Tetragonal CsTlVF2Br4 from first principles

CsTlVF2Br4 was derived from Rb2VF2Br4 (I4/mmm; itself a constructed crystal) by replacing 50% of the Rb by Cs in an ordered pattern, then replacing Rb by Tl.

The geometry is from HSE06 (VASP, 520 eV cutoff) under symmetry constraints. Values from r2SCAN (VASP) and the machine-learned potential SevenNet-0 follow a separate relaxation.

Computing times, on virtual CPUs of a shared Intel Xeon server
Method | k-points | One run
HSE06 (VASP) | 2×2×2 | 6.2 min on 8 CPUs
r2SCAN (VASP) | 5×5×5 | 4.8 min on 16 CPUs
TM (VASP) | 5×5×5 | 7.4 min on 6 CPUs
MS2 (VASP) | 5×5×5 | 17 min on 6 CPUs
DD-r2SCANH (VASP) | 3×3×3 | 11 min on 16 CPUs
SevenNet-0 | n/a | under 1 s on 1 CPU
One run is the wall time to compute the 9-atom cell from scratch, at fixed geometry with those k-points, plus any analysis of its bands, orbitals and charges, which differs between methods. One run of DD-r2SCANH (VASP) leaves out the run for its permittivity. Semilocal runs correct the energies, forces and stresses of HSE06 (VASP) for a coarse k-mesh, and a single run's time leaves them out.

A machine-learned potential finds that this structure, once disturbed, distorts and gains at least 7 meV per atom. Spin-orbit coupling is left out of the properties listed below, though the crystal holds Tl. The formation energy's elemental references include the Br2 molecule. The HSE06 k-mesh is coarse, which can put its gap about 0.05 eV off. The spins were started parallel, and another order may lie lower.

The crystal is tetragonal (I-4m2). Its primitive cell in fractional coordinates:
a, b, c = 7.281, 7.281, 7.281 Å; α, β, γ = 116.14°, 116.14°, 96.82°
F 0.182 0.182 0
F 0.818 0.818 0
V 0 0 0
Br 0.2316 0.2316 0.4631
Br 0.7684 0.7684 0.5369
Br 0.2316 0.7684 0
Br 0.7684 0.2316 0
Cs 0.75 0.25 0.5
Tl 0.25 0.75 0.5

At 0 K, SevenNet-0 finds a vibration that is very soft or unstable.

Property | Method and value
Band gap (eV) | HSE06 gives 2.61, r2SCAN gives 1.17
Formation energy (eV/atom) | HSE06 gives −1.857, r2SCAN gives −1.926
Spin moment per atom (μB) | HSE06 gives 0.11, r2SCAN gives 0.11
Volume per atom (Å³) | HSE06 gives 31.85, r2SCAN gives 30.33, SevenNet-0 gives 32.04

In HSE06 the conduction edge is mainly V d. The hybrid DD-r2SCANH in the program VASP disagrees on the band gap, giving 3.62 eV. PBEsol+DMFT in the program w2dynamics has no result, as its self-consistent loop didn't settle.